Relaxed point defects in Sr3CoC3N3 (P63/m)

Each is one defect in a periodic cell, named by the atoms that it adds and removes. Nearby atoms may have rearranged, and its site needn't be the most stable one. Unless it was free, the lattice is the bulk crystal's, which may come from another functional.

Co in place of one Sr atom (C18Co7N18Sr17, charge -2, atomic moments summing to 1.1 μB), loosely relaxed in r2SCAN:
60
Lattice="8.6797 0 -5.3884 -4.3398 7.5168 -5.3884 4.3398 7.5168 5.3884" pbc="T T T"
N 3.215 5.262 -6.783
Sr 6.249 5.26 -6.791
Sr 1.294 7.008 -6.689
N 2.958 9.493 -6.748
Sr 5.396 10.275 -6.742
N 7.585 12.835 -6.713
N 6.971 7.598 -6.602
C 9.404 3.395 -4.052
Co 0.051 4.909 -4.061
C -1.685 5.124 -4.058
C 6.877 5.232 -4.051
N 5.678 5.547 -4.057
C 1.076 6.323 -4.062
C 9.638 6.341 -4.055
N 1.925 7.225 -4.064
Sr 7.355 8.04 -4.128
Sr 7.625 12.189 -4.065
Sr 6.765 2.295 -4.037
Sr 3.277 4.711 -4.045
Co 8.598 4.959 -4.039
Sr 2.341 9.755 -4.039
N 5.473 9.752 -4.043
C 4.986 10.891 -4.042
Co 4.296 12.49 -4.041
C 5.352 13.871 -4.036
Co -1.201 9.304 -3.376
C -1.127 8.622 -1.675
N 2.559 0.175 -1.459
Co 0.044 10.083 -1.466
C 6.086 2.266 -1.363
Co 4.37 2.542 -1.378
C 3.638 4.126 -1.351
Sr 6.206 5.22 -1.365
Sr 1.198 7.009 -1.418
Sr 10.038 6.998 -1.353
N 6.87 7.676 -1.391
C 7.649 8.641 -1.375
C 8.006 11.625 -1.365
C -0.666 11.66 -1.362
C 3.318 1.131 -1.348
Sr 1.093 2.722 -1.343
N 3.154 5.27 -1.338
N 2.958 9.494 -1.34
N 11.632 9.48 -1.337
C 1.739 9.758 -1.346
C 10.425 9.774 -1.342
Co 8.699 10.023 -1.329
Sr 5.371 10.262 -1.341
Sr 1.901 12.768 -1.311
N 1.472 2.402 1.342
Sr 3.276 4.787 1.338
C 6.915 5.246 1.335
N 5.713 5.545 1.321
N 1.692 7.347 1.333
Sr 7.326 8.013 1.32
N 5.401 9.628 1.342
Sr 2.436 9.804 1.331
C 5.027 10.818 1.344
N 1.42 12.677 1.333
N 10.471 7.321 1.353

Co in place of one C atom (C17Co7N18Sr18, charge +1, atomic moments summing to 1.8 μB), loosely relaxed in r2SCAN:
60
Lattice="8.6797 0 -5.3884 -4.3398 7.5168 -5.3884 4.3398 7.5168 5.3884" pbc="T T T"
N 3.098 5.159 -6.78
N 6.85 7.764 -6.798
C 1.823 9.742 -6.773
Sr 6.137 5.363 -6.742
Sr 1.32 6.981 -6.731
N -1.792 7.731 -6.724
N 3.009 9.385 -6.747
Sr 5.394 10.322 -6.714
N 7.466 12.732 -6.743
C 0.691 3.446 -4.059
C 9.379 3.411 -4.066
Co 8.799 5.012 -4.057
N 5.591 5.944 -4.121
Sr -1.339 8.009 -4.054
Sr 7.193 7.955 -4.077
Sr 2.458 9.766 -4.067
Sr 7.582 12.169 -4.085
C 5.304 13.792 -4.053
N 6.194 14.656 -4.06
Sr 7.082 1.857 -4.043
Sr 3.352 4.782 -4.032
Co -0.051 5.015 -4.047
C -1.78 5.242 -4.04
C 1.014 6.382 -4.037
N 1.812 7.328 -4.042
N 5.556 9.844 -4.037
C 4.968 10.935 -4.04
Co 4.196 12.484 -4.034
Co 6.681 4.714 -3.939
C 3.364 1.148 -1.351
Co 4.432 2.516 -1.385
Sr 1.093 2.844 -1.399
Sr 1.398 7.045 -1.377
Sr 10.014 6.967 -1.356
C -1 8.681 -1.381
N 11.715 9.391 -1.366
N 2.988 9.504 -1.354
C 1.784 9.796 -1.37
Co 0.062 10.05 -1.387
C -0.69 11.607 -1.367
C 8.011 11.587 -1.377
C 3.673 4.079 -1.343
N 3.145 5.202 -1.322
Sr 6.069 5.358 -1.253
N 6.921 7.739 -1.319
C 7.723 8.67 -1.337
C 10.539 9.743 -1.343
Co 8.799 10.032 -1.328
Sr 5.399 10.326 -1.35
Sr 1.848 12.783 -1.33
N 1.125 2.245 1.321
C 1.093 6.451 1.311
N 1.841 7.425 1.337
N 5.549 9.835 1.326
Sr 2.451 9.883 1.324
N 1.337 12.975 1.338
Sr 3.298 4.688 1.359
C 6.822 5.255 1.385
N 5.639 5.624 1.405
Sr 7.314 8.021 1.379

Co in place of one C atom (C17Co7N18Sr18, charge +3), loosely relaxed in r2SCAN:
60
Lattice="8.6797 0 -5.3884 -4.3398 7.5168 -5.3884 4.3398 7.5168 5.3884" pbc="T T T"
N 3.02 5.134 -6.81
Sr 6.184 5.349 -6.82
N 6.947 7.729 -6.795
N 7.437 12.739 -6.752
Sr 1.277 6.97 -6.719
N -1.665 7.706 -6.73
N 3.02 9.324 -6.705
C 1.866 9.735 -6.743
Sr 5.422 10.337 -6.712
C 0.7 3.424 -4.053
C 9.399 3.409 -4.056
Co 6.533 4.648 -4.098
C -1.799 5.225 -4.084
N 5.577 5.957 -4.07
Sr 7.208 7.936 -4.065
Sr -1.313 8.014 -4.057
Sr 7.57 12.196 -4.102
Co 4.185 12.448 -4.064
Sr 7.187 1.833 -4.022
Sr 3.287 4.813 -4.039
Co 8.646 4.931 -4.048
Co -0.071 4.979 -4.048
C 0.947 6.377 -4.029
C 9.598 6.387 -4.043
N 1.669 7.384 -4.037
Sr 2.445 9.774 -4.027
N 5.66 9.88 -4.008
C 4.996 10.92 -4.031
C 5.239 13.798 -4.041
C 3.412 1.175 -1.378
Co 4.468 2.558 -1.412
Sr 1.092 2.857 -1.393
Sr 1.323 7.044 -1.354
Sr 10.003 6.985 -1.353
C -0.974 8.7 -1.378
N 11.757 9.294 -1.379
Co 0.074 10.079 -1.365
C -0.683 11.637 -1.374
C 8.032 11.63 -1.367
Sr 1.867 12.781 -1.36
C 3.68 4.118 -1.33
N 3.075 5.187 -1.307
Sr 6.182 5.349 -1.346
N 7.1 7.749 -1.34
C 7.829 8.734 -1.262
N 2.996 9.499 -1.343
C 10.622 9.743 -1.318
C 1.8 9.804 -1.347
Sr 5.418 10.333 -1.337
Co 8.888 10.111 -1.205
N 1.239 2.282 1.326
C 6.807 5.235 1.334
N 1.597 7.416 1.349
Sr 2.476 9.813 1.33
N 5.609 9.84 1.33
N 1.331 13.012 1.283
Sr 3.254 4.711 1.37
N 5.626 5.589 1.356
N 10.347 7.249 1.36
Sr 7.346 8.005 1.366

Co in place of one C atom (C17Co7N18Sr18, charge -1, atomic moments summing to 2 μB), loosely relaxed in r2SCAN:
60
Lattice="8.6797 0 -5.3884 -4.3398 7.5168 -5.3884 4.3398 7.5168 5.3884" pbc="T T T"
Sr 5.908 5.496 -6.929
N 3.127 5.2 -6.763
N 6.695 7.845 -6.819
Sr 1.328 6.98 -6.711
N 2.963 9.498 -6.704
C 1.746 9.743 -6.711
Sr 5.382 10.339 -6.712
Co 6.904 4.876 -4.445
Co -0.051 5.056 -4.064
C -1.776 5.267 -4.105
Sr -1.414 8.063 -4.077
Sr 7.581 12.15 -4.07
Sr 6.956 2.016 -3.996
N 9.701 2.22 -4.043
C 0.677 3.475 -4.024
Sr 3.413 4.771 -4.021
C 1.046 6.403 -4.011
N 1.888 7.309 -4.001
Sr 7.163 7.899 -4.047
Sr 2.459 9.785 -4.034
N 5.486 9.799 -4.009
C 4.986 10.931 -4.013
Co 4.265 12.505 -4.024
C 5.365 13.832 -4.026
N 6.271 14.68 -4.011
C 9.368 3.428 -3.936
Co 8.951 5.081 -3.874
N 5.628 5.841 -3.898
Sr 6.19 5.247 -1.455
N 2.444 0.184 -1.373
C 3.264 1.114 -1.353
C -1.073 8.684 -1.384
Co 0.039 10.014 -1.363
Sr 1.878 12.74 -1.389
Co 4.358 2.461 -1.305
Sr 1.007 2.893 -1.298
C 3.642 4.046 -1.325
N 3.123 5.171 -1.328
Sr 1.365 7.01 -1.295
Sr 10.138 7.019 -1.335
N 6.851 7.735 -1.301
C 7.697 8.638 -1.332
N 11.665 9.439 -1.334
N 2.987 9.593 -1.335
C 1.767 9.801 -1.341
C 10.476 9.788 -1.311
Co 8.743 10.031 -1.331
Sr 5.417 10.313 -1.321
C -0.64 11.609 -1.344
C 7.963 11.575 -1.345
N -1.054 12.777 -1.317
N 1.334 12.981 1.234
C 6.887 5.253 1.308
N 5.692 5.571 1.307
N 2.072 7.411 1.302
Sr 3.319 4.714 1.362
C 1.225 6.509 1.411
Sr 7.256 8.021 1.355
N 5.483 9.844 1.375
Sr 2.451 9.873 1.372

Co in place of one C atom (C17Co7N18Sr18, charge -3, atomic moments summing to 2 μB), loosely relaxed in r2SCAN:
60
Lattice="8.6797 0 -5.3884 -4.3398 7.5168 -5.3884 4.3398 7.5168 5.3884" pbc="T T T"
N 3.103 5.173 -6.786
N 6.797 7.763 -6.807
Sr 5.335 10.323 -6.812
Sr 6.095 5.317 -6.656
Sr 1.357 6.994 -6.723
N -1.859 7.657 -6.75
N 2.929 9.42 -6.679
C 1.73 9.737 -6.703
Sr 3.386 4.8 -4.052
Co -0.028 5.019 -4.058
N 5.444 5.979 -4.089
Sr 7.171 7.867 -4.05
Sr -1.453 7.994 -4.05
C 5.013 10.952 -4.06
Co 4.296 12.532 -4.062
C 5.377 13.885 -4.061
N 9.635 2.033 -4.039
Sr 6.915 2.206 -4.042
C 9.437 3.297 -4.04
C 0.69 3.433 -4.026
Co 6.888 5.022 -4.011
Co 9.111 4.964 -4.024
C -1.755 5.226 -4.023
C 1.021 6.405 -4.015
N 1.811 7.357 -4.008
Sr 2.473 9.788 -4.043
N 5.493 9.812 -4.05
Sr 7.613 12.189 -4.049
N 6.228 14.783 -4.042
N 3.217 5.215 -1.361
Sr 6.065 5.357 -1.404
Sr 10.11 7.013 -1.433
C -1.049 8.674 -1.378
N 11.64 9.515 -1.384
N 2.977 9.632 -1.366
C 1.749 9.823 -1.361
C 10.431 9.774 -1.369
Co 0.027 10.044 -1.377
Co 8.698 9.992 -1.375
C 7.961 11.559 -1.378
C 3.28 1.09 -1.327
Co 4.342 2.459 -1.291
Sr 1.024 2.86 -1.277
C 3.645 4.053 -1.344
Sr 1.409 7.016 -1.279
N 6.712 7.793 -1.257
C 7.614 8.64 -1.34
Sr 5.413 10.336 -1.34
C -0.642 11.644 -1.327
Sr 1.91 12.716 -1.339
N -1.016 12.826 -1.29
C 6.919 5.27 1.336
C 1.249 6.465 1.336
N 2.066 7.433 1.325
N 1.362 12.958 1.341
Sr 3.352 4.74 1.36
N 5.721 5.587 1.378
Sr 7.275 8.033 1.361
Sr 2.475 9.835 1.35
N 5.45 9.784 1.367

Co in place of one C atom (C17Co7N18Sr18, charge +2, atomic moments summing to 1.6 μB), loosely relaxed in r2SCAN:
60
Lattice="8.6797 0 -5.3884 -4.3398 7.5168 -5.3884 4.3398 7.5168 5.3884" pbc="T T T"
Sr 6.077 5.44 -6.872
N 3.058 5.161 -6.801
N 6.88 7.783 -6.795
Sr 1.28 6.948 -6.724
N -1.748 7.715 -6.735
N 3.012 9.361 -6.718
C 1.838 9.727 -6.739
Sr 5.421 10.334 -6.697
N 7.46 12.738 -6.745
Co 6.613 4.658 -4.205
C 0.692 3.438 -4.055
Co -0.073 4.999 -4.059
C -1.798 5.241 -4.095
Sr 7.198 7.934 -4.077
Sr 7.566 12.187 -4.102
Co 4.178 12.45 -4.052
Sr 7.17 1.799 -3.996
C 9.395 3.399 -4.043
Sr 3.318 4.81 -4.033
Co 8.738 4.97 -4.042
N 5.588 5.93 -3.985
C 0.983 6.371 -4.03
C 9.682 6.432 -4.023
N 1.749 7.344 -4.035
Sr -1.313 8.028 -4.05
Sr 2.459 9.763 -4.026
N 5.618 9.856 -4.014
C 4.978 10.916 -4.028
C 5.257 13.777 -4.039
N 6.104 14.682 -4.028
C 3.363 1.159 -1.359
Co 4.441 2.525 -1.363
Sr 1.072 2.865 -1.392
Sr 6.172 5.32 -1.385
Sr 1.355 7.041 -1.357
C -0.983 8.712 -1.376
N 11.739 9.33 -1.35
Co 0.084 10.07 -1.376
C -0.671 11.627 -1.369
C 8.02 11.622 -1.354
Sr 1.856 12.776 -1.375
C 3.669 4.095 -1.32
N 3.087 5.181 -1.312
Sr 10.029 6.983 -1.328
N 7.053 7.735 -1.349
C 7.8 8.709 -1.305
N 3 9.475 -1.33
C 1.806 9.798 -1.347
C 10.592 9.759 -1.289
Sr 5.41 10.316 -1.34
Co 8.858 10.092 -1.231
N 1.188 2.253 1.336
C 6.807 5.251 1.32
N 5.634 5.642 1.325
N 1.713 7.434 1.348
N 5.584 9.845 1.337
Sr 2.454 9.852 1.339
N 1.325 13.009 1.27
Sr 3.284 4.727 1.375
Sr 7.303 8.001 1.36

Co in place of one C atom (C17Co7N18Sr18, charge -2, atomic moments summing to 1.2 μB), loosely relaxed in r2SCAN:
60
Lattice="8.6797 0 -5.3884 -4.3398 7.5168 -5.3884 4.3398 7.5168 5.3884" pbc="T T T"
N 3.137 5.178 -6.762
Sr 5.991 5.376 -6.827
N 6.708 7.804 -6.824
Sr 1.367 6.99 -6.72
N 2.953 9.482 -6.702
C 1.74 9.742 -6.714
Sr 5.37 10.33 -6.742
Co 6.931 5.03 -4.293
Sr 6.907 2.18 -4.051
N 9.685 2.171 -4.061
Co -0.046 5.043 -4.053
C -1.771 5.25 -4.08
Sr -1.444 8.041 -4.072
Sr 7.597 12.17 -4.055
C 0.684 3.464 -4.023
Sr 3.392 4.774 -4.031
C 1.034 6.406 -4.016
N 1.862 7.325 -4.002
Sr 7.143 7.901 -4.043
Sr 2.463 9.79 -4.04
N 5.454 9.802 -4.026
C 4.997 10.953 -4.027
Co 4.305 12.54 -4.029
C 5.393 13.887 -4.032
N 6.271 14.762 -4.019
C 9.405 3.4 -3.942
N 5.523 5.886 -3.903
Co 9.035 5.056 -3.836
Sr 6.156 5.268 -1.462
N 2.436 0.177 -1.37
Sr 10.151 7.003 -1.356
C -1.083 8.665 -1.387
N 11.64 9.472 -1.386
N 2.977 9.618 -1.361
C 1.751 9.801 -1.357
C 10.435 9.76 -1.372
Co 0.024 10.006 -1.356
Co 8.703 9.983 -1.388
C 7.959 11.545 -1.365
Sr 1.897 12.73 -1.377
C 3.263 1.103 -1.345
Co 4.351 2.452 -1.32
Sr 1.003 2.881 -1.279
C 3.625 4.033 -1.328
N 3.104 5.154 -1.331
Sr 1.357 7.003 -1.278
N 6.748 7.751 -1.262
C 7.631 8.614 -1.344
Sr 5.408 10.325 -1.328
C -0.628 11.614 -1.33
N -0.997 12.796 -1.294
C 6.924 5.261 1.312
N 5.72 5.547 1.325
N 2.155 7.384 1.273
Sr 2.465 9.838 1.341
N 1.343 12.971 1.273
Sr 3.345 4.708 1.366
C 1.282 6.495 1.41
Sr 7.266 8.021 1.356
N 5.484 9.831 1.378

Co in place of one N atom (C18Co7N17Sr18, charge -2, atomic moments summing to 1.3 μB), relaxed in r2SCAN:
60
Lattice="8.6797 0 -5.3884 -4.3398 7.5168 -5.3884 4.3398 7.5168 5.3884" pbc="T T T"
N 6.929 7.728 -6.856
N 3.073 5.175 -6.792
Sr 5.417 10.289 -6.763
Sr 1.399 7.036 -6.74
N 2.97 9.588 -6.742
N 7.548 12.794 -6.736
Sr 6.193 5.292 -6.646
Sr 3.135 4.604 -4.065
Co -0.092 4.943 -4.062
N -3.006 5.544 -4.056
C 0.902 6.372 -4.055
C 9.703 6.415 -4.056
Sr -1.4 8.016 -4.085
Sr 7.502 8.09 -4.06
Sr 2.573 9.723 -4.068
N 5.688 9.939 -4.071
C 5.081 11.02 -4.064
Sr 7.598 12.269 -4.059
Co 4.289 12.569 -4.059
Sr 6.749 2.48 -4.049
C 9.308 3.432 -4.035
Co 8.664 5.034 -4.036
C -1.808 5.233 -4.04
C 6.843 5.357 -4.046
Co 5.364 6.254 -4.042
N 1.594 7.398 -4.048
C 5.346 13.956 -4.048
N 2.44 0.179 -1.36
C 3.28 1.096 -1.36
Sr 6.197 5.264 -1.449
Sr 1.42 7.036 -1.364
Sr 10.08 7.047 -1.364
C -0.964 8.677 -1.417
N 3.003 9.539 -1.381
N 11.663 9.519 -1.35
C 1.791 9.812 -1.383
C 10.454 9.796 -1.357
Co 8.733 10.028 -1.372
Co 0.074 10.073 -1.367
Sr 5.43 10.26 -1.379
C -0.654 11.646 -1.351
C 7.968 11.583 -1.394
Sr 1.918 12.725 -1.369
C 6.086 2.278 -1.348
Co 4.353 2.458 -1.35
Sr 1.044 2.791 -1.326
C 3.61 4.026 -1.339
N 3.053 5.131 -1.331
N 6.876 7.712 -1.259
C 7.685 8.643 -1.316
N 1.173 2.3 1.348
Sr 3.236 4.714 1.345
C 6.893 5.248 1.311
N 5.683 5.508 1.329
N 1.886 7.332 1.321
N 10.487 7.386 1.343
N 5.413 9.713 1.339
Sr 2.459 9.775 1.336
C 4.964 10.875 1.329
Sr 7.278 7.992 1.358

Co in place of one N atom (C18Co7N17Sr18, charge -4, atomic moments summing to 1.4 μB), loosely relaxed in r2SCAN:
60
Lattice="8.6797 0 -5.3884 -4.3398 7.5168 -5.3884 4.3398 7.5168 5.3884" pbc="T T T"
N 7.076 7.657 -6.879
N 3.013 5.112 -6.81
Sr 5.419 10.091 -6.753
Sr 6.099 5.337 -6.655
Sr 1.562 7.128 -6.718
N 2.938 9.727 -6.737
Sr 6.753 2.514 -4.05
Sr 3.135 4.717 -4.068
Co -0.089 4.929 -4.066
C 6.774 5.34 -4.058
Co 5.333 6.295 -4.052
C 0.879 6.382 -4.06
C 9.674 6.421 -4.059
Sr -1.426 7.985 -4.101
Sr 7.445 8.039 -4.068
Sr 2.705 9.644 -4.062
N 5.725 9.962 -4.061
C 5.11 11.043 -4.063
Sr 7.582 12.303 -4.071
C 9.302 3.426 -4.011
Co 8.657 5.027 -4.027
C -1.806 5.201 -4.047
N 1.569 7.412 -4.038
Co 4.292 12.582 -4.049
C 5.339 13.979 -4.025
N 2.332 0.199 -1.364
C 3.238 1.057 -1.355
Sr 6.195 5.236 -1.444
Sr 10.083 7.034 -1.375
Sr 1.427 7.065 -1.358
C -0.894 8.666 -1.441
N 11.68 9.465 -1.359
N 3.007 9.64 -1.371
C 10.48 9.785 -1.359
C 1.785 9.876 -1.396
Co 8.76 10.005 -1.377
Co 0.067 10.12 -1.375
Sr 5.457 10.21 -1.382
C 7.942 11.537 -1.414
Sr 1.921 12.727 -1.378
C 6.041 2.339 -1.333
Co 4.296 2.433 -1.349
Sr 1.035 2.778 -1.313
C 3.551 3.999 -1.336
N 2.994 5.103 -1.316
C 7.731 8.609 -1.308
C -0.657 11.698 -1.344
N -1.033 12.887 -1.346
N 6.95 7.656 -1.23
C 6.893 5.247 1.314
N 5.683 5.518 1.325
N 1.88 7.329 1.309
N 5.395 9.686 1.325
Sr 2.475 9.764 1.33
C 4.985 10.865 1.318
N 1.33 13.017 1.315
N 1.179 2.29 1.356
Sr 3.215 4.722 1.358
N 10.466 7.425 1.352
Sr 7.284 7.988 1.376

Co in place of one N atom (C18Co7N17Sr18, charge -1, atomic moments summing to 0.7 μB), loosely relaxed in r2SCAN:
60
Lattice="8.6797 0 -5.3884 -4.3398 7.5168 -5.3884 4.3398 7.5168 5.3884" pbc="T T T"
N 3.107 5.199 -6.782
N 6.923 7.729 -6.848
Sr 6.204 5.281 -6.697
Sr 1.388 7.028 -6.744
N 2.971 9.586 -6.741
Sr 5.416 10.306 -6.748
N 7.509 12.771 -6.748
Sr 6.738 2.416 -4.05
Sr 3.192 4.539 -4.064
Co -0.065 4.983 -4.07
C -1.787 5.258 -4.053
N -2.993 5.534 -4.064
C 0.99 6.368 -4.059
C 9.682 6.397 -4.054
N 1.754 7.343 -4.052
Sr -1.388 8.031 -4.081
Sr 7.457 8.128 -4.061
Sr 2.533 9.766 -4.061
N 5.65 9.932 -4.068
C 5.056 11.021 -4.058
Sr 7.593 12.279 -4.065
C 9.302 3.465 -4.04
Co 8.587 5.047 -4.047
C 6.802 5.254 -4.046
Co 5.397 6.208 -4.041
Co 4.276 12.57 -4.048
C 5.34 13.949 -4.046
N 2.434 0.196 -1.36
C 3.278 1.107 -1.359
Sr 6.212 5.244 -1.396
Sr 1.4 7.03 -1.374
Sr 10.061 7.041 -1.35
C -0.97 8.679 -1.413
N 3.001 9.512 -1.375
N 11.659 9.521 -1.358
C 1.792 9.798 -1.377
C 10.45 9.794 -1.365
Co 8.729 10.035 -1.379
Co 0.075 10.068 -1.365
Sr 5.417 10.281 -1.382
C -0.666 11.636 -1.356
C 7.983 11.599 -1.397
Sr 1.895 12.738 -1.37
C 6.087 2.272 -1.346
Co 4.355 2.467 -1.344
Sr 1.043 2.8 -1.34
C 3.622 4.039 -1.333
N 3.074 5.148 -1.331
N 6.889 7.704 -1.265
C 7.681 8.649 -1.32
N 1.186 2.351 1.347
Sr 3.242 4.697 1.349
C 6.882 5.253 1.328
N 5.67 5.508 1.339
N 1.837 7.323 1.327
N 10.486 7.374 1.341
Sr 2.437 9.796 1.329
N 5.452 9.764 1.336
C 4.968 10.909 1.326
Sr 7.279 7.992 1.359

Co in place of one N atom (C18Co7N17Sr18, charge -3, atomic moments summing to 0.9 μB), relaxed in r2SCAN:
60
Lattice="8.6797 0 -5.3884 -4.3398 7.5168 -5.3884 4.3398 7.5168 5.3884" pbc="T T T"
N 6.913 7.718 -6.856
N 3.069 5.169 -6.794
Sr 5.417 10.234 -6.756
Sr 1.449 7.074 -6.73
N 2.956 9.656 -6.741
N 7.584 12.817 -6.734
Sr 6.158 5.303 -6.641
Sr 3.1 4.698 -4.067
Co -0.097 4.933 -4.06
C 0.88 6.38 -4.051
C 9.706 6.424 -4.064
Sr -1.424 7.983 -4.086
Sr 7.462 8.077 -4.065
Sr 2.699 9.647 -4.067
N 5.724 9.973 -4.066
C 5.105 11.05 -4.062
Sr 7.584 12.286 -4.062
Co 4.293 12.589 -4.05
Sr 6.759 2.494 -4.044
C 9.318 3.426 -4.032
Co 8.682 5.03 -4.037
C -1.812 5.208 -4.04
C 6.854 5.337 -4.043
Co 5.383 6.245 -4.039
N 1.576 7.406 -4.045
C 5.35 13.978 -4.044
N 2.397 0.167 -1.356
C 3.257 1.069 -1.356
Co 4.325 2.439 -1.352
Sr 6.187 5.249 -1.443
Sr 10.096 7.05 -1.371
Sr 1.464 7.076 -1.365
C -0.965 8.657 -1.42
N 11.663 9.524 -1.351
N 3.001 9.624 -1.379
C 1.777 9.843 -1.395
C 10.453 9.799 -1.356
Co 8.733 10.021 -1.366
Co 0.054 10.072 -1.377
Sr 5.443 10.215 -1.379
C -0.663 11.649 -1.352
C 7.95 11.57 -1.391
Sr 1.919 12.701 -1.378
C 6.064 2.299 -1.338
Sr 1.046 2.783 -1.329
C 3.586 4.009 -1.348
N 3.045 5.121 -1.333
N 6.894 7.686 -1.261
C 7.697 8.624 -1.32
N 1.167 2.283 1.349
Sr 3.238 4.717 1.341
C 6.895 5.246 1.309
N 5.685 5.514 1.328
N 1.898 7.337 1.315
N 10.493 7.409 1.345
N 5.383 9.688 1.334
Sr 2.474 9.771 1.333
C 4.977 10.868 1.324
N 1.326 13.028 1.326
Sr 7.265 7.983 1.362

Co in place of one N atom (C18Co7N17Sr18, charge +1, atomic moments summing to 1 μB), relaxed in r2SCAN:
60
Lattice="8.6797 0 -5.3884 -4.3398 7.5168 -5.3884 4.3398 7.5168 5.3884" pbc="T T T"
Sr 6.256 5.263 -6.773
N 6.87 7.73 -6.845
N 2.981 9.58 -6.761
N 7.47 12.739 -6.759
N 3.209 5.24 -6.748
Sr 1.404 7.014 -6.741
Sr 5.413 10.296 -6.719
Sr 6.708 2.289 -4.055
Co -0.026 5.008 -4.064
Co 8.428 5.085 -4.058
C -1.752 5.267 -4.077
N -2.961 5.527 -4.081
C 1.067 6.363 -4.065
C 9.635 6.351 -4.063
N 1.902 7.284 -4.06
Sr -1.387 8.034 -4.092
Sr 7.581 8.259 -4.071
Sr 2.458 9.79 -4.052
N 5.551 9.793 -4.057
Sr 7.619 12.284 -4.06
C 9.257 3.522 -4.05
Sr 3.16 4.497 -4.048
C 6.754 5.552 -4.045
Co 5.3 6.523 -4.01
C 5.032 10.923 -4.049
Co 4.3 12.497 -4.044
C 2.573 12.727 -4.035
C 5.34 13.887 -4.038
N 2.468 0.197 -1.364
C 3.297 1.12 -1.379
C 6.1 2.272 -1.358
Co 4.371 2.486 -1.37
Sr 1.056 2.796 -1.371
Sr 1.403 7.028 -1.409
C -1.003 8.665 -1.42
N 2.98 9.471 -1.351
N 11.661 9.539 -1.356
C 1.777 9.777 -1.356
C 10.448 9.792 -1.37
Co 0.057 10.043 -1.376
Sr 5.393 10.268 -1.378
C -0.686 11.613 -1.361
C 8.025 11.615 -1.367
Sr 1.888 12.74 -1.362
C 3.64 4.059 -1.331
N 3.093 5.17 -1.32
Sr 6.256 5.199 -1.328
Sr 10.041 7.018 -1.319
N 6.877 7.687 -1.313
C 7.664 8.642 -1.322
Co 8.724 10.024 -1.348
N 1.156 2.435 1.336
Sr 3.283 4.703 1.349
N 1.752 7.291 1.336
N 10.48 7.319 1.342
Sr 2.488 9.799 1.327
N 5.462 9.777 1.334
C 4.979 10.924 1.325
N 5.701 5.471 1.351
Sr 7.256 7.965 1.35

C in place of one Sr atom (C19Co6N18Sr17, charge +2), loosely relaxed in r2SCAN:
60
Lattice="8.6797 0 -5.3884 -4.3398 7.5168 -5.3884 4.3398 7.5168 5.3884" pbc="T T T"
Sr 5.353 10.257 -6.862
Sr 6.239 5.198 -6.807
N 3.229 5.266 -6.777
N -1.648 7.713 -6.824
N 2.776 9.671 -6.824
Sr 1.29 6.932 -6.659
N 6.975 7.722 -6.655
N 7.569 12.644 -6.659
C 1.613 9.8 -6.501
N 5.55 9.758 -4.154
N 9.411 2.172 -4.056
Sr 6.764 2.284 -4.115
C 9.258 3.387 -4.068
Sr 3.257 4.701 -4.11
Co 0.034 4.964 -4.052
C -1.705 5.096 -4.079
C 1.117 6.328 -4.055
C 9.662 6.455 -4.091
C 5.063 10.903 -4.111
C 0.726 3.389 -3.986
Co 8.668 5.043 -4.044
C 6.941 5.133 -4.034
N 5.705 5.269 -4.002
N 2.049 7.147 -4.042
Sr 7.231 7.903 -3.992
Sr 2.671 9.599 -4.041
C -0.051 9.986 -4.023
Sr 7.58 12.269 -3.999
Co 4.294 12.456 -4.039
C 2.575 12.754 -4.027
C 5.258 13.897 -4.003
Co -0.026 10.023 -2.263
C -1.049 8.623 -1.711
C 1.619 9.8 -1.564
C -0.681 11.545 -1.566
N 3.187 5.07 -1.43
Sr 1.222 6.895 -1.448
N 6.801 7.656 -1.362
C 7.587 8.621 -1.361
N 11.571 9.518 -1.36
C 10.355 9.765 -1.365
C 7.987 11.613 -1.373
Sr 1 2.682 -1.277
Sr 6.28 5.187 -1.316
Sr 9.976 7.004 -1.346
N 2.789 9.656 -1.275
Co 8.634 10.002 -1.349
Sr 5.392 10.332 -1.317
Sr 1.97 12.745 -1.321
C 3.647 3.992 -1.114
C 3.321 1.093 -0.953
Co 4.324 2.495 -0.391
Sr 3.287 5.037 1.347
N 1.74 7.443 1.253
Sr 7.247 7.949 1.289
N 1.4 12.516 1.275
N 5.755 5.67 1.372
N 10.287 7.411 1.418
Sr 2.503 9.837 1.404
N 5.549 9.755 1.429

C in place of one Sr atom (C19Co6N18Sr17, charge -2), loosely relaxed in r2SCAN:
60
Lattice="8.6797 0 -5.3884 -4.3398 7.5168 -5.3884 4.3398 7.5168 5.3884" pbc="T T T"
Sr 6.258 5.193 -6.83
N 3.238 5.305 -6.76
N 2.927 9.324 -6.824
Sr 5.306 10.063 -6.828
Sr 1.246 6.978 -6.714
N 6.856 7.637 -6.573
C 7.596 8.599 -6.44
Sr 2.586 9.597 -4.17
N 9.616 2.107 -4.102
Sr 6.772 2.246 -4.086
C 9.326 3.299 -4.074
Sr 3.277 4.734 -4.058
Co -0.019 4.885 -4.092
C -1.752 5.067 -4.111
C 6.949 5.161 -4.088
N 5.738 5.462 -4.099
C 1.012 6.289 -4.071
C 9.704 6.323 -4.054
N 1.872 7.18 -4.075
N 5.408 9.7 -4.05
C 4.972 10.868 -4.075
Co 4.281 12.468 -4.096
C 5.32 13.859 -4.084
Co 8.667 4.93 -4.045
Sr 7.548 12.155 -3.981
Sr 7.245 7.9 -3.933
C 0.99 10.684 -2.521
C 1.701 9.876 -1.708
N 2.549 0.257 -1.488
Co 4.393 2.572 -1.475
C 3.336 1.193 -1.401
C 6.085 2.215 -1.43
Sr 1.044 2.691 -1.364
C 3.656 4.143 -1.395
Sr 6.236 5.182 -1.398
Sr 1.328 7.027 -1.383
Sr 9.988 7.004 -1.389
N 6.818 7.667 -1.356
N 2.784 9.231 -1.378
N 11.561 9.549 -1.431
C 10.349 9.797 -1.409
Sr 5.186 10.149 -1.354
Sr 1.806 12.933 -1.356
N 3.186 5.29 -1.334
C 7.585 8.647 -1.346
Co 8.622 10.03 -1.334
C 7.965 11.645 -1.343
C -0.963 11.73 -1.26
N -1.012 12.955 -1.322
Co -0.247 10.114 -1.231
N 5.757 5.771 1.204
Sr 2.347 9.789 1.194
Sr 3.487 4.494 1.348
C 6.904 5.321 1.271
N 10.446 7.301 1.311
Sr 7.304 8.048 1.304
N 5.339 9.61 1.319
C 4.968 10.799 1.316
N 1.35 12.59 1.281
N 1.69 7.366 1.356
